Relaxed structures: P6222 NbGe2(10-11) on P42/nmc ZrO2(001)

1 cell of NbGe2(10-11) on 3 of ZrO2(001), with [1-210] along [110]; the film is strained by +2.6% and −4.8% in the plane and +1.2% along its normal. The learned potential PET-MAD placed the film on the substrate, for up to three pairs of terminations. DFT then relaxed up to 6 Å on each side of the interface, with the rest of the substrate held and the rest of the film rigid, and the same atoms of each slab alone.

The interface (24 Ge, 12 Nb, 42 O and 21 Zr atoms), relaxed in r2SCAN+rVV10:
99
Lattice="3.5958 3.5958 0 -7.1917 3.5958 0 0 0 46.08" pbc="T T F"
O -5.412 3.603 6.618
O -1.817 3.603 6.618
O 1.779 3.604 6.618
Zr -1.815 1.804 7.566
Zr 1.781 1.804 7.566
Zr -1.815 5.4 7.566
O -3.612 1.808 8.503
O -0.016 1.808 8.503
O -3.612 5.404 8.503
O -5.41 3.605 9.235
O -1.814 3.605 9.235
O 1.781 3.605 9.235
Zr -3.615 3.597 10.205
Zr -0.019 3.597 10.205
Zr 3.577 3.597 10.205
O -0.006 1.799 11.211
O -3.602 5.395 11.211
O -0.006 5.395 11.211
O -5.395 3.596 11.815
O -1.799 3.596 11.815
O 1.796 3.596 11.815
Zr -1.798 1.798 12.825
Zr 1.798 1.798 12.825
Zr -1.798 5.394 12.825
O -3.596 1.798 13.866
O 0 1.798 13.866
O -3.596 5.394 13.866
O -5.394 3.596 14.384
O -1.798 3.596 14.384
O 1.798 3.596 14.384
Zr 0 0 15.425
Zr -3.596 3.596 15.425
Zr 0 3.596 15.425
O -3.596 1.798 16.466
O 0 1.798 16.466
O -3.596 5.394 16.466
O -5.394 3.596 16.985
O -1.798 3.596 16.985
O 1.798 3.596 16.985
Zr -1.798 1.798 18.026
Zr 1.798 1.798 18.026
Zr -1.798 5.394 18.026
O -3.589 1.819 19.044
O -3.604 5.343 19.038
O 0 1.808 19.06
O -1.795 3.596 19.589
O 1.794 3.611 19.598
O -5.439 3.568 19.679
Zr -3.575 3.595 20.595
Zr 0.003 3.612 20.614
Zr -0.032 0.022 20.692
O 0.012 1.854 21.649
O -3.842 5.359 21.603
O -0.332 5.405 21.586
O -1.995 3.503 22.244
O 1.708 3.721 22.21
O -5.785 3.567 22.532
Zr 1.666 1.896 23.221
Zr -1.858 5.306 23.198
Zr -1.902 1.775 23.379
O -3.691 4.865 24.137
O -0.051 2.224 24.244
O -0.172 5.263 24.203
Ge 2.291 3.564 25.518
Nb -4.058 4.572 26.103
Ge -2.136 2.962 26.248
Nb 0.289 2.155 26.558
Ge -6.349 3.242 26.817
Nb -0.868 5.157 27.334
Ge 1.562 4.454 27.776
Ge -3.207 3.844 28.53
Ge -5.062 5.597 28.491
Ge -0.748 3.222 29.108
Ge -1.978 6.089 29.598
Nb -0.184 0.74 29.683
Nb -3.082 1.915 30.322
Ge 1.098 3.033 30.94
Nb -4.243 4.827 30.918
Ge -1.761 4.226 31.504
Ge -1.142 1.783 32.134
Ge -6.524 3.572 32.123
Ge -4.084 2.95 32.752
Ge 1.929 2.246 33.32
Nb 0.113 4.079 33.36
Nb -2.809 5.242 33.96
Nb -0.371 0.969 34.542
Ge -2.216 2.776 34.612
Ge -5.123 3.99 35.185
Ge 0.927 3.324 35.776
Ge -0.912 5.14 35.83
Ge -3.815 6.326 36.493
Nb -3.218 3.826 36.921
Ge -1.408 2.01 37.05
Nb 1.06 1.386 37.586
Nb -0.096 4.292 38.166
Ge -1.889 6.128 38.359
Ge 2.408 3.824 38.943
Ge -2.256 2.937 39.419
Ge -4.252 4.599 39.464

The strained slab of P6222 NbGe2(10-11) alone (24 Ge and 12 Nb atoms), relaxed in r2SCAN+rVV10:
36
Lattice="3.5958 3.5958 0 -7.1917 3.5958 0 0 0 28" pbc="T T F"
Ge 2.25 3.578 7.003
Ge -2.136 2.92 7.55
Ge -6.201 3.175 7.58
Nb -4.062 4.578 7.67
Nb 0.257 2.112 8.222
Nb -0.945 5.141 8.851
Ge 1.571 4.471 9.35
Ge -3.23 3.855 10.004
Ge -5.12 5.536 10.056
Ge -0.794 3.25 10.641
Ge -2.05 6.127 11.088
Nb -0.209 0.803 11.307
Nb -3.128 1.95 11.84
Ge 1.048 3.067 12.489
Nb -4.287 4.846 12.473
Ge -1.804 4.256 13.056
Ge -1.185 1.813 13.686
Ge -6.567 3.602 13.675
Ge -4.128 2.98 14.304
Ge 1.885 2.276 14.872
Nb 0.07 4.109 14.912
Nb -2.852 5.272 15.512
Nb -0.415 0.999 16.094
Ge -2.259 2.806 16.164
Ge -5.167 4.02 16.737
Ge 0.884 3.354 17.328
Ge -0.956 5.17 17.382
Ge -3.858 6.356 18.045
Nb -3.261 3.856 18.473
Ge -1.451 2.04 18.602
Nb 1.017 1.416 19.138
Nb -0.139 4.322 19.718
Ge -1.932 6.158 19.912
Ge 2.364 3.854 20.495
Ge -2.299 2.967 20.971
Ge -4.295 4.629 21.016

The interface (24 Ge, 12 Nb, 42 O and 21 Zr atoms), relaxed in r2SCAN+rVV10:
99
Lattice="3.5958 3.5958 0 -7.1917 3.5958 0 0 0 46.08" pbc="T T F"
O -5.412 3.603 6.601
O -1.817 3.603 6.601
O 1.779 3.604 6.601
Zr -1.815 1.804 7.549
Zr 1.781 1.804 7.549
Zr -1.815 5.4 7.549
O -3.612 1.808 8.486
O -0.016 1.808 8.486
O -3.612 5.404 8.486
O -5.41 3.605 9.218
O -1.814 3.605 9.218
O 1.781 3.605 9.218
Zr -3.615 3.597 10.189
Zr -0.019 3.597 10.189
Zr 3.577 3.597 10.189
O -0.006 1.799 11.194
O -3.602 5.395 11.194
O -0.006 5.395 11.194
O -5.395 3.596 11.799
O -1.799 3.596 11.799
O 1.796 3.596 11.799
Zr -1.798 1.798 12.808
Zr 1.798 1.798 12.808
Zr -1.798 5.394 12.808
O -3.596 1.798 13.849
O 0 1.798 13.849
O -3.596 5.394 13.849
O -5.394 3.596 14.368
O -1.798 3.596 14.368
O 1.798 3.596 14.368
Zr 0 0 15.409
Zr -3.596 3.596 15.409
Zr 0 3.596 15.409
O -3.596 1.798 16.45
O 0 1.798 16.45
O -3.596 5.394 16.45
O -5.394 3.596 16.968
O -1.798 3.596 16.968
O 1.798 3.596 16.968
Zr -1.798 1.798 18.009
Zr 1.798 1.798 18.009
Zr -1.798 5.394 18.009
O -3.589 1.82 19.012
O -3.605 5.365 19.017
O 0 1.822 19.07
O -5.436 3.604 19.626
O -1.802 3.595 19.569
O 1.797 3.629 19.601
Zr -3.592 3.595 20.581
Zr -0.004 3.622 20.589
Zr -0.013 0.058 20.676
O -0.404 5.383 21.497
O -3.736 5.397 21.573
O -0.008 1.896 21.713
O -2.062 3.454 22.224
O 1.794 3.719 22.247
O -5.661 3.61 22.395
Zr -1.865 5.312 23.117
Zr 1.731 1.89 23.205
Zr -1.689 1.818 23.409
O -0.091 4.859 24.001
O -3.721 4.937 24.089
O 0.113 1.984 24.396
Ge -2.846 3.739 25.327
Ge 2.065 3.822 25.788
Ge -5.626 3.23 26.09
Nb -0.495 4.841 26.121
Nb 0.636 1.875 26.881
Ge -1.812 2.381 27.452
Nb -3.596 4.299 27.696
Ge 2.978 3.147 28.058
Ge 0.489 3.772 28.712
Ge -1.331 5.581 28.663
Ge -5.537 4.42 29.405
Ge -2.629 3.23 29.936
Nb -0.819 1.4 29.956
Nb -3.209 5.72 30.603
Ge 1.494 2.704 31.21
Nb -0.321 4.544 31.169
Ge -4.511 3.413 31.78
Ge 0.238 0.436 32.409
Ge -1.569 2.246 32.399
Ge -2.191 4.685 33.028
Ge 0.701 3.507 33.596
Nb -4.658 5.287 33.635
Nb -3.49 2.37 34.218
Nb -0.59 1.21 34.822
Ge -2.356 6.546 34.847
Ge -1.145 3.668 35.471
Ge 1.787 2.52 36.05
Ge -3.598 4.251 36.106
Ge -2.43 1.411 36.826
Ge -6.795 3.785 37.164
Nb -1.339 5.598 37.203
Nb -0.127 2.631 37.87
Nb -4.428 5.06 38.437
Ge -2.424 3.514 38.701
Ge 2.035 4.065 39.182
Ge -6.192 3.287 39.542

The strained slab of P6222 NbGe2(10-11) alone (24 Ge and 12 Nb atoms), relaxed in r2SCAN+rVV10:
36
Lattice="3.5958 3.5958 0 -7.1917 3.5958 0 0 0 28" pbc="T T F"
Ge -2.406 2.934 6.84
Ge 2.035 3.99 7.277
Ge -5.682 3.148 7.717
Nb -0.6 4.678 7.954
Nb 0.599 1.848 8.537
Ge -1.869 2.29 9.21
Nb -3.587 4.267 9.158
Ge 2.985 3.113 9.603
Ge 0.505 3.759 10.334
Ge -1.344 5.58 10.293
Ge -5.514 4.43 10.941
Ge -2.648 3.225 11.545
Nb -0.81 1.367 11.571
Nb -3.228 5.705 12.173
Ge 1.481 2.684 12.806
Nb -0.334 4.525 12.765
Ge -4.524 3.393 13.375
Ge 0.225 0.417 14.005
Ge -1.582 2.227 13.994
Ge -2.204 4.666 14.623
Ge 0.688 3.487 15.191
Nb -4.671 5.268 15.23
Nb -3.503 2.35 15.814
Nb -0.604 1.191 16.418
Ge -2.369 6.527 16.443
Ge -1.158 3.649 17.067
Ge 1.774 2.501 17.645
Ge -3.611 4.232 17.702
Ge -2.444 1.391 18.421
Ge -6.808 3.765 18.76
Nb -1.352 5.579 18.798
Nb -0.14 2.611 19.466
Nb -4.442 5.041 20.032
Ge -2.437 3.495 20.297
Ge 2.022 4.046 20.778
Ge -6.205 3.268 21.138

The interface (24 Ge, 12 Nb, 42 O and 21 Zr atoms), relaxed in r2SCAN+rVV10:
99
Lattice="3.5958 3.5958 0 -7.1917 3.5958 0 0 0 46.08" pbc="T T F"
O -5.412 3.603 6.556
O -1.817 3.603 6.556
O 1.779 3.604 6.556
Zr -1.815 1.804 7.504
Zr 1.781 1.804 7.504
Zr -1.815 5.4 7.504
O -3.612 1.808 8.441
O -0.016 1.808 8.441
O -3.612 5.404 8.441
O -5.41 3.605 9.173
O -1.814 3.605 9.173
O 1.781 3.605 9.173
Zr -3.615 3.597 10.143
Zr -0.019 3.597 10.143
Zr 3.577 3.597 10.143
O -0.006 1.799 11.149
O -3.602 5.395 11.149
O -0.006 5.395 11.149
O -5.395 3.596 11.753
O -1.799 3.596 11.753
O 1.796 3.596 11.753
Zr -1.798 1.798 12.763
Zr 1.798 1.798 12.763
Zr -1.798 5.394 12.763
O -3.596 1.798 13.804
O 0 1.798 13.804
O -3.596 5.394 13.804
O -5.394 3.596 14.322
O -1.798 3.596 14.322
O 1.798 3.596 14.322
Zr 0 0 15.363
Zr -3.596 3.596 15.363
Zr 0 3.596 15.363
O -3.596 1.798 16.404
O 0 1.798 16.404
O -3.596 5.394 16.404
O -5.394 3.596 16.923
O -1.798 3.596 16.923
O 1.798 3.596 16.923
Zr -1.798 1.798 17.964
Zr 1.798 1.798 17.964
Zr -1.798 5.394 17.964
O 0.003 1.825 18.98
O -3.599 5.412 19.004
O -0.006 5.382 18.972
O -5.403 3.626 19.543
O 1.795 3.608 19.541
O -1.826 3.604 19.59
Zr 0 0.03 20.555
Zr -3.612 3.643 20.605
Zr 0.013 3.603 20.552
O -0.313 1.806 21.524
O -0.168 5.395 21.528
O -3.633 5.471 21.61
O 1.576 3.506 22.224
O -5.456 3.702 22.173
O -2.115 3.622 22.352
Zr -1.907 1.775 23.075
Zr -1.949 5.505 23.19
Zr 1.775 1.776 23.319
O -0.151 4.943 24.011
O -0.128 1.61 24.11
O -3.672 5.756 24.227
Ge -5.057 3.586 25.633
Ge -2.967 1.747 25.716
Ge -0.381 1.186 26.016
Ge -1.783 3.95 26.519
Nb -3.61 5.765 26.575
Nb 0.66 3.328 27.391
Nb -4.056 2.689 27.911
Ge -5.848 4.515 27.984
Ge -1.585 2.128 28.494
Ge -2.744 4.997 29.04
Ge 2.666 3.264 29.101
Ge -0.312 4.408 29.755
Ge -5.085 3.69 30.334
Nb 0.293 1.947 30.368
Nb -2.615 3.099 30.943
Nb -3.781 6.023 31.547
Ge 1.57 4.241 31.588
Ge -1.317 5.429 32.157
Ge 1.113 1.179 32.776
Ge -0.698 2.986 32.787
Ge -3.64 4.153 33.405
Nb -3.038 1.686 34.013
Ge 2.373 3.449 33.973
Nb -2.374 6.444 34.597
Nb 0.076 2.157 35.139
Ge -1.754 3.958 35.379
Ge -4.668 5.206 35.845
Ge 1.202 4.46 36.412
Ge -4.098 2.746 36.468
Ge 0.125 0.383 37.153
Nb -2.78 5.018 37.644
Nb 1.385 2.644 38.222
Nb -3.357 1.932 38.766
Ge -1.171 3.394 38.968
Ge -5.019 3.874 38.974
Ge -0.78 1.079 39.486

The strained slab of P6222 NbGe2(10-11) alone (24 Ge and 12 Nb atoms), relaxed in r2SCAN+rVV10:
36
Lattice="3.5958 3.5958 0 -7.1917 3.5958 0 0 0 28" pbc="T T F"
Ge -3.454 1.766 6.942
Ge -5.114 3.728 6.994
Ge -0.768 1.125 7.526
Ge -1.805 4.062 8.084
Nb -3.67 5.807 8.262
Nb 0.646 3.432 8.85
Ge -6.009 4.531 9.375
Nb -4.12 2.76 9.499
Ge -1.641 2.144 9.948
Ge -2.817 5.048 10.617
Ge 2.557 3.279 10.66
Ge -0.387 4.446 11.277
Ge -5.186 3.734 11.833
Nb 0.191 1.986 11.895
Nb -2.703 3.138 12.481
Ge 1.482 4.28 13.126
Nb -3.869 6.061 13.085
Ge -1.405 5.467 13.696
Ge 1.024 1.217 14.315
Ge -0.786 3.024 14.326
Ge -3.728 4.191 14.944
Ge 2.285 3.487 15.512
Nb -3.126 1.724 15.551
Nb -2.462 6.482 16.135
Nb -0.012 2.196 16.677
Ge -1.842 3.996 16.918
Ge -4.756 5.244 17.383
Ge -4.186 2.785 18.006
Ge 1.114 4.498 17.95
Ge 0.036 0.422 18.691
Nb -2.869 5.057 19.183
Nb 1.297 2.683 19.761
Nb -3.446 1.97 20.304
Ge -1.259 3.433 20.507
Ge -5.107 3.913 20.512
Ge -0.868 1.118 21.024
